Relaxed surfaces of CrVO3 (Ibca)

Miller indices refer to the conventional cell with roughly a = 9.4 Å, b = 9.4 Å, c = 9.4 Å. A slab's termination, or an adsorbate's site, needn't be the most stable one. Unless it was free, the lattice is the bulk crystal's, which may come from another functional.

A (111) slab with O2H added as an adsorbate (Cr24HO74V24, net moment 71 μB), relaxed in r2SCAN+U with the first 40 atoms held:
123
Lattice="13.1724 0 0 6.4899 11.4847 0 0 0 21.9038" pbc="T T F"
O 8.154 10.682 6.049
O 13.331 1.911 6.134
O 18.226 10.754 6.115
O 3.48 1.796 6.408
O 10.174 2.155 6.353
O 6.436 7.835 6.374
O 6.549 2.065 6.502
O 8.406 4.719 6.512
O 5.175 5.026 6.486
O 11.482 10.902 6.544
O 11.472 4.692 6.599
O 16.835 7.712 6.575
V 7.982 8.948 6.845
Cr 0.143 0.102 6.948
V 1.787 2.604 6.929
V 8.411 2.769 6.852
V 4.882 3.078 6.855
Cr 6.917 6.023 6.877
Cr 10.321 0.29 6.988
Cr 6.667 0.206 7.113
V 11.907 2.836 7.098
Cr 3.497 5.847 7.052
Cr 9.952 5.771 7.083
V 18.18 9.048 7.083
Cr 9.693 11.443 7.151
Cr 12.931 5.651 7.306
O 14.719 6.569 7.329
O 11.522 7.141 7.318
V 15.221 8.5 7.266
V 11.643 9.12 7.259
O 13.583 9.682 7.374
O 8.501 0.806 7.637
O 3.078 3.973 7.575
O 8.515 7.061 7.553
O 9.699 9.485 7.736
O 16.441 10.007 7.75
O 13.64 3.861 7.755
O 1.64 0.916 8.02
O 11.793 0.975 8.007
O 6.667 9.868 8.003
O 6.631 5.71 8.747
O 5.23 3.045 8.772
O 8.316 3.168 8.75
O 6.439 0.206 9.019
O 10.106 5.583 8.988
O 3.64 6.028 8.959
O 3.792 0.117 9.144
O 11.524 3.286 9.148
O 13.031 5.89 9.208
O 4.865 8.504 9.179
O 15.01 8.476 9.244
O 11.805 8.945 9.218
V 8.185 1.207 9.543
Cr 3.64 4.092 9.502
V 14.919 6.526 9.492
V 8.377 6.565 9.524
V 11.409 7.015 9.502
Cr 13.561 9.835 9.509
Cr 6.747 3.974 9.717
Cr 13.311 3.963 9.705
Cr 10.008 9.71 9.672
Cr 16.553 9.706 9.697
V 2.058 0.919 9.884
V 5.086 1.343 9.905
V 11.704 1.411 9.916
Cr 9.801 3.854 9.946
V 5.278 6.723 9.872
Cr 6.367 9.574 9.883
O 18.096 10.941 10.143
O 13.607 2.03 10.208
O 9.672 7.838 10.22
O 8.162 10.434 10.162
O 15.079 10.908 10.217
O 15.098 4.65 10.276
O 3.344 2.34 10.424
O 7.017 7.73 10.376
O 9.82 1.909 10.467
O 6.821 2.218 10.646
O 5.157 4.773 10.667
O 8.232 4.895 10.665
O 11.846 7.038 11.37
O 14.849 6.96 11.399
O 13.295 9.544 11.39
O 16.669 9.399 11.636
O 10.326 9.965 11.59
O 12.969 4.072 11.654
O 4.985 7.119 11.792
O 4.932 0.886 11.854
O 10.337 3.962 11.919
O 6.305 9.706 11.999
O 1.934 0.793 12.14
O 11.909 1.363 12.076
Cr 13.688 2.279 12.115
V 8.322 10.317 12.05
V 17.903 10.922 12.122
Cr 10.281 8.031 12.185
Cr 3.498 2.164 12.329
V 14.717 5.097 12.306
Cr 6.805 7.763 12.27
V 14.947 10.365 12.31
Cr 9.945 2.071 12.372
Cr 16.319 7.647 12.416
Cr 6.542 1.915 12.511
V 11.665 5.351 12.459
Cr 13.325 7.84 12.453
V 11.981 10.482 12.532
V 5.042 5.153 12.559
O 9.803 0.199 12.841
O 1.975 3.247 12.81
V 8.595 4.872 12.775
O 6.99 5.84 12.844
O 9.95 6.196 12.836
O 8.484 8.589 12.806
O 8.251 2.857 12.854
O 5.044 3.225 12.894
O 7.04 0.109 12.988
O 3.294 5.769 13.05
O 13.293 6.027 13.266
O 14.907 8.662 13.291
O 11.799 8.754 13.337
O 8.736 4.591 14.575
O 8.892 5.784 15.353
H 8.799 5.409 16.239

A (111) slab with OH added as an adsorbate (Cr24HO73V24, net moment 71 μB), relaxed in r2SCAN+U with the first 40 atoms held:
122
Lattice="13.1724 0 0 6.4899 11.4847 0 0 0 21.9038" pbc="T T F"
O 8.154 10.682 6.049
O 13.331 1.911 6.134
O 18.226 10.754 6.115
O 3.48 1.796 6.408
O 10.174 2.155 6.353
O 6.436 7.835 6.374
O 6.549 2.065 6.502
O 8.406 4.719 6.512
O 5.175 5.026 6.486
O 11.482 10.902 6.544
O 11.472 4.692 6.599
O 16.835 7.712 6.575
V 7.982 8.948 6.845
Cr 0.143 0.102 6.948
V 1.787 2.604 6.929
V 8.411 2.769 6.852
V 4.882 3.078 6.855
Cr 6.917 6.023 6.877
Cr 10.321 0.29 6.988
Cr 6.667 0.206 7.113
V 11.907 2.836 7.098
Cr 3.497 5.847 7.052
Cr 9.952 5.771 7.083
V 18.18 9.048 7.083
Cr 9.693 11.443 7.151
Cr 12.931 5.651 7.306
O 14.719 6.569 7.329
O 11.522 7.141 7.318
V 15.221 8.5 7.266
V 11.643 9.12 7.259
O 13.583 9.682 7.374
O 8.501 0.806 7.637
O 3.078 3.973 7.575
O 8.515 7.061 7.553
O 9.699 9.485 7.736
O 16.441 10.007 7.75
O 13.64 3.861 7.755
O 1.64 0.916 8.02
O 11.793 0.975 8.007
O 6.667 9.868 8.003
O 8.302 3.16 8.745
O 6.638 5.701 8.738
O 5.221 3.029 8.775
O 6.428 0.197 9.018
O 10.101 5.594 8.99
O 3.629 6.028 8.955
O 11.526 3.285 9.137
O 3.797 0.117 9.16
O 13.026 5.892 9.214
O 4.867 8.512 9.167
O 15.004 8.472 9.241
O 11.8 8.937 9.217
Cr 3.638 4.083 9.512
V 14.917 6.521 9.485
V 8.364 6.586 9.502
V 11.413 7.012 9.521
Cr 13.557 9.836 9.472
V 8.146 1.222 9.574
Cr 6.726 3.944 9.719
Cr 13.312 3.959 9.71
Cr 10.012 9.716 9.681
Cr 16.558 9.708 9.686
V 5.28 6.725 9.839
V 2.062 0.924 9.892
V 5.096 1.346 9.941
V 11.695 1.412 9.915
Cr 9.813 3.84 9.914
Cr 6.369 9.58 9.885
O 18.093 10.945 10.135
O 13.6 2.027 10.208
O 8.173 10.428 10.166
O 15.07 10.894 10.2
O 15.096 4.651 10.281
O 9.675 7.831 10.258
O 7.018 7.734 10.371
O 9.806 1.907 10.458
O 3.343 2.336 10.455
O 5.159 4.796 10.636
O 8.224 4.892 10.642
O 6.825 2.22 10.69
O 11.824 7.045 11.411
O 14.81 6.96 11.397
O 13.263 9.515 11.362
O 16.686 9.399 11.621
O 10.358 9.941 11.61
O 12.977 4.074 11.658
O 4.949 7.141 11.739
O 10.367 3.961 11.849
O 4.924 0.839 11.87
O 6.305 9.736 11.989
O 1.912 0.777 12.143
O 11.888 1.371 12.073
Cr 13.681 2.274 12.12
V 8.32 10.313 12.056
V 17.9 10.934 12.115
Cr 10.219 7.993 12.191
V 14.717 5.085 12.316
Cr 6.763 7.754 12.277
V 14.975 10.335 12.254
Cr 3.492 2.129 12.376
Cr 9.915 2.088 12.373
Cr 16.315 7.637 12.389
V 5.042 5.189 12.528
V 11.65 5.338 12.471
Cr 13.35 7.816 12.457
V 12.062 10.454 12.507
V 8.554 4.842 12.564
O 7.033 0.019 12.809
O 9.773 0.199 12.816
Cr 6.396 1.904 12.752
O 1.961 3.231 12.827
O 4.96 3.298 12.817
O 8.46 8.577 12.807
O 6.901 5.905 12.893
O 8.277 2.945 12.983
O 16.438 5.792 13.033
O 9.957 6.176 12.958
O 13.287 6.033 13.28
O 14.909 8.659 13.267
O 11.835 8.899 13.355
O 5.66 1.36 14.418
H 5.303 2.097 14.921

A (111) slab with OH added as an adsorbate (Cr24HO73V24, net moment 71 μB), relaxed in r2SCAN+U with the first 40 atoms held:
122
Lattice="13.1724 0 0 6.4899 11.4847 0 0 0 21.9038" pbc="T T F"
O 8.154 10.682 6.049
O 13.331 1.911 6.134
O 18.226 10.754 6.115
O 3.48 1.796 6.408
O 10.174 2.155 6.353
O 6.436 7.835 6.374
O 6.549 2.065 6.502
O 8.406 4.719 6.512
O 5.175 5.026 6.486
O 11.482 10.902 6.544
O 11.472 4.692 6.599
O 16.835 7.712 6.575
V 7.982 8.948 6.845
Cr 0.143 0.102 6.948
V 1.787 2.604 6.929
V 8.411 2.769 6.852
V 4.882 3.078 6.855
Cr 6.917 6.023 6.877
Cr 10.321 0.29 6.988
Cr 6.667 0.206 7.113
V 11.907 2.836 7.098
Cr 3.497 5.847 7.052
Cr 9.952 5.771 7.083
V 18.18 9.048 7.083
Cr 9.693 11.443 7.151
Cr 12.931 5.651 7.306
O 14.719 6.569 7.329
O 11.522 7.141 7.318
V 15.221 8.5 7.266
V 11.643 9.12 7.259
O 13.583 9.682 7.374
O 8.501 0.806 7.637
O 3.078 3.973 7.575
O 8.515 7.061 7.553
O 9.699 9.485 7.736
O 16.441 10.007 7.75
O 13.64 3.861 7.755
O 1.64 0.916 8.02
O 11.793 0.975 8.007
O 6.667 9.868 8.003
O 8.302 3.161 8.744
O 6.637 5.701 8.738
O 5.219 3.026 8.776
O 6.426 0.198 9.019
O 10.102 5.595 8.99
O 3.629 6.028 8.955
O 11.526 3.286 9.136
O 3.796 0.118 9.161
O 13.026 5.893 9.214
O 4.867 8.512 9.167
O 15.004 8.473 9.241
O 11.8 8.938 9.217
Cr 3.638 4.083 9.512
V 14.917 6.522 9.485
V 8.363 6.586 9.501
V 11.413 7.013 9.52
Cr 13.558 9.837 9.47
V 8.146 1.222 9.573
Cr 6.725 3.942 9.718
Cr 13.312 3.96 9.71
Cr 10.011 9.716 9.679
Cr 16.558 9.709 9.686
V 5.28 6.725 9.839
V 2.061 0.924 9.892
V 11.695 1.413 9.914
Cr 9.813 3.841 9.912
Cr 6.368 9.581 9.885
V 5.096 1.344 9.952
O 18.092 10.945 10.135
O 13.6 2.029 10.208
O 8.172 10.429 10.165
O 15.069 10.895 10.201
O 15.096 4.651 10.28
O 9.675 7.831 10.258
O 7.017 7.735 10.371
O 9.807 1.908 10.457
O 3.345 2.335 10.455
O 5.159 4.796 10.636
O 8.223 4.892 10.64
O 6.824 2.218 10.688
O 11.824 7.048 11.41
O 14.808 6.964 11.397
O 13.266 9.517 11.361
O 16.684 9.401 11.622
O 10.357 9.945 11.605
O 12.976 4.077 11.657
O 4.948 7.142 11.739
O 10.369 3.966 11.844
O 4.922 0.843 11.894
O 6.305 9.737 11.988
O 1.909 0.781 12.143
O 11.888 1.372 12.072
Cr 13.678 2.276 12.119
V 8.319 10.315 12.054
V 17.899 10.935 12.116
Cr 10.22 7.996 12.19
V 14.717 5.089 12.315
Cr 6.763 7.755 12.276
V 14.974 10.339 12.257
Cr 3.485 2.136 12.374
Cr 9.919 2.092 12.372
Cr 16.315 7.639 12.389
V 5.042 5.19 12.528
V 11.649 5.341 12.471
Cr 13.35 7.818 12.457
V 12.06 10.451 12.496
V 8.555 4.845 12.562
O 7.028 0.02 12.816
O 9.772 0.204 12.815
Cr 6.409 1.912 12.76
O 1.956 3.235 12.826
O 4.954 3.3 12.819
O 8.459 8.579 12.805
O 6.9 5.906 12.891
O 8.283 2.95 12.977
O 16.437 5.795 13.032
O 9.958 6.181 12.957
O 13.287 6.035 13.279
O 14.909 8.661 13.268
O 11.833 8.9 13.354
O 5.749 1.448 14.468
H 5.353 2.219 14.884

A (111) slab with O added as an adsorbate (Cr24O73V24, net moment 70 μB), relaxed in r2SCAN+U with the first 40 atoms held:
121
Lattice="13.1724 0 0 6.4899 11.4847 0 0 0 21.9038" pbc="T T F"
O 8.154 10.682 6.049
O 13.331 1.911 6.134
O 18.226 10.754 6.115
O 3.48 1.796 6.408
O 10.174 2.155 6.353
O 6.436 7.835 6.374
O 6.549 2.065 6.502
O 8.406 4.719 6.512
O 5.175 5.026 6.486
O 11.482 10.902 6.544
O 11.472 4.692 6.599
O 16.835 7.712 6.575
V 7.982 8.948 6.845
Cr 0.143 0.102 6.948
V 1.787 2.604 6.929
V 8.411 2.769 6.852
V 4.882 3.078 6.855
Cr 6.917 6.023 6.877
Cr 10.321 0.29 6.988
Cr 6.667 0.206 7.113
V 11.907 2.836 7.098
Cr 3.497 5.847 7.052
Cr 9.952 5.771 7.083
V 18.18 9.048 7.083
Cr 9.693 11.443 7.151
Cr 12.931 5.651 7.306
O 14.719 6.569 7.329
O 11.522 7.141 7.318
V 15.221 8.5 7.266
V 11.643 9.12 7.259
O 13.583 9.682 7.374
O 8.501 0.806 7.637
O 3.078 3.973 7.575
O 8.515 7.061 7.553
O 9.699 9.485 7.736
O 16.441 10.007 7.75
O 13.64 3.861 7.755
O 1.64 0.916 8.02
O 11.793 0.975 8.007
O 6.667 9.868 8.003
O 8.309 3.166 8.74
O 6.634 5.705 8.738
O 5.214 3.019 8.775
O 6.42 0.197 9.019
O 10.1 5.595 8.99
O 3.629 6.024 8.957
O 11.523 3.286 9.136
O 3.803 0.125 9.172
O 13.024 5.892 9.213
O 4.865 8.512 9.169
O 15.003 8.471 9.24
O 11.8 8.939 9.217
Cr 3.642 4.079 9.512
V 14.918 6.519 9.483
V 8.362 6.589 9.5
V 11.411 7.013 9.517
Cr 13.558 9.837 9.467
V 8.136 1.227 9.574
Cr 6.722 3.937 9.711
Cr 13.31 3.958 9.708
Cr 10.012 9.722 9.677
Cr 16.554 9.709 9.687
V 5.278 6.723 9.843
V 2.066 0.927 9.892
V 11.693 1.411 9.911
Cr 9.809 3.842 9.912
Cr 6.367 9.581 9.884
V 5.114 1.343 9.998
O 18.09 10.945 10.136
O 13.598 2.027 10.209
O 8.171 10.433 10.163
O 15.065 10.896 10.206
O 15.094 4.646 10.28
O 9.674 7.836 10.254
O 7.016 7.736 10.372
O 9.804 1.907 10.45
O 3.362 2.325 10.464
O 5.158 4.792 10.64
O 8.221 4.893 10.634
O 6.822 2.214 10.655
O 11.82 7.041 11.406
O 14.803 6.96 11.394
O 13.269 9.511 11.36
O 16.681 9.399 11.624
O 10.362 9.965 11.602
O 12.963 4.073 11.652
O 4.949 7.14 11.745
O 10.348 3.953 11.863
O 4.969 0.883 12.004
O 6.305 9.738 11.988
O 1.907 0.784 12.146
O 11.872 1.371 12.072
Cr 13.667 2.274 12.119
V 8.32 10.322 12.051
V 17.896 10.927 12.117
Cr 10.221 7.998 12.186
V 14.708 5.087 12.311
Cr 6.764 7.759 12.275
V 14.968 10.331 12.267
Cr 9.906 2.072 12.358
Cr 3.482 2.163 12.381
Cr 16.311 7.633 12.386
V 5.037 5.185 12.538
V 11.638 5.334 12.468
Cr 13.345 7.806 12.456
V 12.071 10.432 12.495
V 8.536 4.851 12.554
O 9.762 0.198 12.814
O 1.943 3.238 12.821
O 4.947 3.303 12.828
O 8.462 8.585 12.801
Cr 6.431 1.934 12.947
O 8.22 2.909 12.915
O 6.904 5.906 12.887
O 9.943 6.178 12.943
O 13.508 11.459 12.9
O 16.428 5.791 13.023
O 13.275 6.027 13.276
O 14.904 8.649 13.268
O 11.82 8.876 13.348
O 6.129 1.748 14.522

A (111) slab with O2H added as an adsorbate (Cr24HO74V24, net moment 71 μB), relaxed in r2SCAN+U with the first 40 atoms held:
123
Lattice="13.1724 0 0 6.4899 11.4847 0 0 0 21.9038" pbc="T T F"
O 8.154 10.682 6.049
O 13.331 1.911 6.134
O 18.226 10.754 6.115
O 3.48 1.796 6.408
O 10.174 2.155 6.353
O 6.436 7.835 6.374
O 6.549 2.065 6.502
O 8.406 4.719 6.512
O 5.175 5.026 6.486
O 11.482 10.902 6.544
O 11.472 4.692 6.599
O 16.835 7.712 6.575
V 7.982 8.948 6.845
Cr 0.143 0.102 6.948
V 1.787 2.604 6.929
V 8.411 2.769 6.852
V 4.882 3.078 6.855
Cr 6.917 6.023 6.877
Cr 10.321 0.29 6.988
Cr 6.667 0.206 7.113
V 11.907 2.836 7.098
Cr 3.497 5.847 7.052
Cr 9.952 5.771 7.083
V 18.18 9.048 7.083
Cr 9.693 11.443 7.151
Cr 12.931 5.651 7.306
O 14.719 6.569 7.329
O 11.522 7.141 7.318
V 15.221 8.5 7.266
V 11.643 9.12 7.259
O 13.583 9.682 7.374
O 8.501 0.806 7.637
O 3.078 3.973 7.575
O 8.515 7.061 7.553
O 9.699 9.485 7.736
O 16.441 10.007 7.75
O 13.64 3.861 7.755
O 1.64 0.916 8.02
O 11.793 0.975 8.007
O 6.667 9.868 8.003
O 8.3 3.161 8.743
O 6.634 5.701 8.739
O 5.217 3.017 8.779
O 6.424 0.201 9.021
O 10.101 5.596 8.989
O 3.63 6.025 8.956
O 11.526 3.287 9.134
O 3.798 0.12 9.167
O 13.026 5.894 9.213
O 4.865 8.51 9.169
O 15.004 8.473 9.24
O 11.8 8.939 9.217
Cr 3.64 4.081 9.513
V 14.919 6.522 9.486
V 8.362 6.587 9.5
V 11.412 7.013 9.519
Cr 13.56 9.838 9.469
V 8.146 1.223 9.572
Cr 6.722 3.942 9.717
Cr 13.312 3.961 9.709
Cr 10.009 9.716 9.676
Cr 16.557 9.709 9.687
V 5.278 6.723 9.846
V 2.059 0.923 9.892
V 11.695 1.413 9.912
Cr 9.813 3.843 9.909
Cr 6.367 9.579 9.885
V 5.097 1.337 9.979
O 18.092 10.945 10.135
O 13.599 2.031 10.206
O 8.17 10.429 10.164
O 15.07 10.897 10.202
O 15.096 4.651 10.28
O 9.674 7.832 10.255
O 7.016 7.734 10.373
O 9.808 1.91 10.454
O 3.347 2.329 10.457
O 5.158 4.792 10.643
O 8.222 4.893 10.638
O 6.824 2.216 10.687
O 14.81 6.966 11.397
O 11.825 7.052 11.408
O 13.273 9.516 11.359
O 16.682 9.403 11.624
O 10.356 9.949 11.599
O 12.975 4.08 11.654
O 4.95 7.138 11.746
O 10.373 3.971 11.838
O 4.916 0.849 11.953
O 6.303 9.736 11.988
O 1.898 0.782 12.144
O 11.887 1.371 12.069
Cr 13.673 2.278 12.118
V 8.315 10.318 12.053
V 17.897 10.933 12.115
Cr 10.222 8 12.189
V 14.715 5.092 12.315
Cr 6.763 7.755 12.279
V 14.972 10.344 12.268
Cr 3.475 2.15 12.374
Cr 9.931 2.096 12.367
Cr 16.315 7.639 12.392
V 5.039 5.18 12.543
V 11.652 5.345 12.467
Cr 13.35 7.82 12.458
V 12.06 10.452 12.477
V 8.559 4.858 12.557
O 7.017 0.023 12.824
O 9.773 0.209 12.814
Cr 6.461 1.951 12.768
O 1.947 3.241 12.824
O 4.943 3.291 12.818
O 8.461 8.583 12.805
O 6.904 5.905 12.892
O 8.3 2.958 12.979
O 16.434 5.794 13.032
O 9.96 6.185 12.957
O 13.286 6.037 13.28
O 14.909 8.662 13.271
O 11.828 8.903 13.346
O 5.95 1.805 14.571
O 6.981 1.132 15.324
H 7.425 1.89 15.725

A (111) slab with O2H added as an adsorbate (Cr24HO74V24, net moment 71 μB), relaxed in r2SCAN+U with the first 40 atoms held:
123
Lattice="13.1724 0 0 6.4899 11.4847 0 0 0 21.9038" pbc="T T F"
O 8.154 10.682 6.049
O 13.331 1.911 6.134
O 18.226 10.754 6.115
O 3.48 1.796 6.408
O 10.174 2.155 6.353
O 6.436 7.835 6.374
O 6.549 2.065 6.502
O 8.406 4.719 6.512
O 5.175 5.026 6.486
O 11.482 10.902 6.544
O 11.472 4.692 6.599
O 16.835 7.712 6.575
V 7.982 8.948 6.845
Cr 0.143 0.102 6.948
V 1.787 2.604 6.929
V 8.411 2.769 6.852
V 4.882 3.078 6.855
Cr 6.917 6.023 6.877
Cr 10.321 0.29 6.988
Cr 6.667 0.206 7.113
V 11.907 2.836 7.098
Cr 3.497 5.847 7.052
Cr 9.952 5.771 7.083
V 18.18 9.048 7.083
Cr 9.693 11.443 7.151
Cr 12.931 5.651 7.306
O 14.719 6.569 7.329
O 11.522 7.141 7.318
V 15.221 8.5 7.266
V 11.643 9.12 7.259
O 13.583 9.682 7.374
O 8.501 0.806 7.637
O 3.078 3.973 7.575
O 8.515 7.061 7.553
O 9.699 9.485 7.736
O 16.441 10.007 7.75
O 13.64 3.861 7.755
O 1.64 0.916 8.02
O 11.793 0.975 8.007
O 6.667 9.868 8.003
O 8.299 3.161 8.743
O 6.633 5.7 8.739
O 5.217 3.015 8.779
O 6.423 0.201 9.021
O 10.101 5.596 8.989
O 3.63 6.024 8.956
O 11.527 3.287 9.134
O 3.798 0.12 9.167
O 13.027 5.894 9.213
O 4.864 8.509 9.169
O 15.003 8.473 9.24
O 11.801 8.94 9.217
Cr 3.64 4.079 9.512
V 14.919 6.522 9.486
V 8.362 6.585 9.502
V 11.412 7.013 9.519
Cr 13.559 9.839 9.469
V 8.146 1.224 9.571
Cr 6.722 3.941 9.715
Cr 13.312 3.962 9.709
Cr 10.009 9.716 9.676
Cr 16.556 9.709 9.688
V 5.278 6.722 9.845
V 2.059 0.922 9.891
V 11.697 1.413 9.912
Cr 9.813 3.843 9.909
Cr 6.366 9.579 9.885
V 5.098 1.334 9.987
O 18.09 10.945 10.134
O 13.601 2.032 10.207
O 8.17 10.43 10.163
O 15.068 10.898 10.203
O 15.097 4.651 10.281
O 9.673 7.832 10.254
O 9.81 1.909 10.449
O 7.016 7.735 10.371
O 3.348 2.327 10.456
O 5.156 4.784 10.646
O 8.222 4.893 10.637
O 6.821 2.216 10.686
O 14.812 6.967 11.398
O 11.827 7.052 11.407
O 13.273 9.52 11.361
O 16.68 9.403 11.625
O 10.356 9.952 11.599
O 12.977 4.081 11.655
O 4.948 7.138 11.742
O 10.376 3.973 11.835
O 4.92 0.853 11.966
O 6.303 9.737 11.988
O 1.899 0.782 12.145
O 11.892 1.37 12.069
Cr 13.672 2.279 12.118
V 8.315 10.317 12.053
V 17.897 10.934 12.115
Cr 10.222 7.999 12.188
V 14.716 5.093 12.315
Cr 6.764 7.755 12.276
V 14.972 10.344 12.269
Cr 3.471 2.149 12.372
Cr 9.931 2.098 12.364
Cr 16.315 7.64 12.394
V 5.042 5.186 12.543
V 11.65 5.346 12.468
Cr 13.351 7.819 12.458
V 12.058 10.446 12.481
V 8.557 4.854 12.562
O 9.77 0.21 12.809
Cr 6.472 1.957 12.78
O 1.947 3.241 12.83
O 8.461 8.582 12.802
O 7.011 0.014 12.855
O 4.927 3.295 12.853
O 6.903 5.907 12.886
O 8.304 2.954 12.952
O 16.435 5.796 13.039
O 9.961 6.187 12.955
O 13.288 6.039 13.278
O 14.907 8.663 13.272
O 11.825 8.9 13.348
O 6.124 1.634 14.59
H 5.293 3.221 15.179
O 6.202 2.898 15.271

A (111) slab with O2H added as an adsorbate (Cr24HO74V24, net moment 71 μB), relaxed in r2SCAN+U with the first 40 atoms held:
123
Lattice="13.1724 0 0 6.4899 11.4847 0 0 0 21.9038" pbc="T T F"
O 8.154 10.682 6.049
O 13.331 1.911 6.134
O 18.226 10.754 6.115
O 3.48 1.796 6.408
O 10.174 2.155 6.353
O 6.436 7.835 6.374
O 6.549 2.065 6.502
O 8.406 4.719 6.512
O 5.175 5.026 6.486
O 11.482 10.902 6.544
O 11.472 4.692 6.599
O 16.835 7.712 6.575
V 7.982 8.948 6.845
Cr 0.143 0.102 6.948
V 1.787 2.604 6.929
V 8.411 2.769 6.852
V 4.882 3.078 6.855
Cr 6.917 6.023 6.877
Cr 10.321 0.29 6.988
Cr 6.667 0.206 7.113
V 11.907 2.836 7.098
Cr 3.497 5.847 7.052
Cr 9.952 5.771 7.083
V 18.18 9.048 7.083
Cr 9.693 11.443 7.151
Cr 12.931 5.651 7.306
O 14.719 6.569 7.329
O 11.522 7.141 7.318
V 15.221 8.5 7.266
V 11.643 9.12 7.259
O 13.583 9.682 7.374
O 8.501 0.806 7.637
O 3.078 3.973 7.575
O 8.515 7.061 7.553
O 9.699 9.485 7.736
O 16.441 10.007 7.75
O 13.64 3.861 7.755
O 1.64 0.916 8.02
O 11.793 0.975 8.007
O 6.667 9.868 8.003
O 8.299 3.161 8.743
O 6.634 5.7 8.739
O 5.217 3.017 8.778
O 6.424 0.201 9.021
O 10.102 5.596 8.989
O 3.631 6.024 8.956
O 11.528 3.287 9.134
O 3.798 0.12 9.168
O 13.027 5.894 9.213
O 4.865 8.51 9.168
O 15.004 8.473 9.24
O 11.801 8.939 9.217
Cr 3.64 4.08 9.511
V 14.919 6.522 9.485
V 8.362 6.585 9.501
V 11.413 7.013 9.518
Cr 13.559 9.839 9.468
V 8.146 1.224 9.572
Cr 6.723 3.94 9.715
Cr 13.313 3.962 9.709
Cr 10.009 9.716 9.676
Cr 16.557 9.709 9.687
V 5.278 6.723 9.842
V 2.06 0.923 9.892
V 11.696 1.413 9.912
Cr 9.814 3.843 9.909
Cr 6.367 9.58 9.885
V 5.098 1.337 9.982
O 18.092 10.945 10.134
O 13.601 2.032 10.207
O 8.17 10.429 10.163
O 15.069 10.898 10.202
O 15.098 4.651 10.281
O 9.674 7.831 10.254
O 7.016 7.734 10.37
O 9.81 1.909 10.45
O 3.349 2.329 10.457
O 5.157 4.785 10.644
O 8.222 4.892 10.637
O 6.82 2.216 10.686
O 14.811 6.965 11.397
O 11.826 7.052 11.407
O 13.273 9.52 11.36
O 16.681 9.404 11.624
O 10.355 9.949 11.598
O 12.977 4.081 11.655
O 4.947 7.141 11.739
O 10.375 3.972 11.836
O 4.92 0.85 11.957
O 6.304 9.737 11.987
O 1.901 0.783 12.142
O 11.891 1.37 12.068
Cr 13.673 2.279 12.118
V 8.316 10.317 12.052
V 17.898 10.934 12.115
Cr 10.219 7.996 12.187
V 14.715 5.092 12.316
Cr 6.763 7.756 12.275
V 14.972 10.345 12.267
Cr 3.473 2.147 12.373
Cr 9.931 2.096 12.364
Cr 16.314 7.642 12.392
V 5.041 5.191 12.536
V 11.65 5.346 12.469
Cr 13.351 7.819 12.457
V 12.057 10.445 12.481
V 8.557 4.851 12.561
O 9.771 0.21 12.809
Cr 6.47 1.948 12.78
O 1.949 3.24 12.828
O 8.46 8.58 12.801
O 7.015 0.015 12.851
O 4.928 3.3 12.859
O 6.901 5.907 12.885
O 8.301 2.95 12.952
O 16.437 5.798 13.037
O 9.959 6.185 12.954
O 13.286 6.038 13.278
O 14.907 8.662 13.27
O 11.826 8.903 13.347
O 6.06 1.605 14.576
H 5.274 3.255 15.011
O 6.111 2.85 15.289
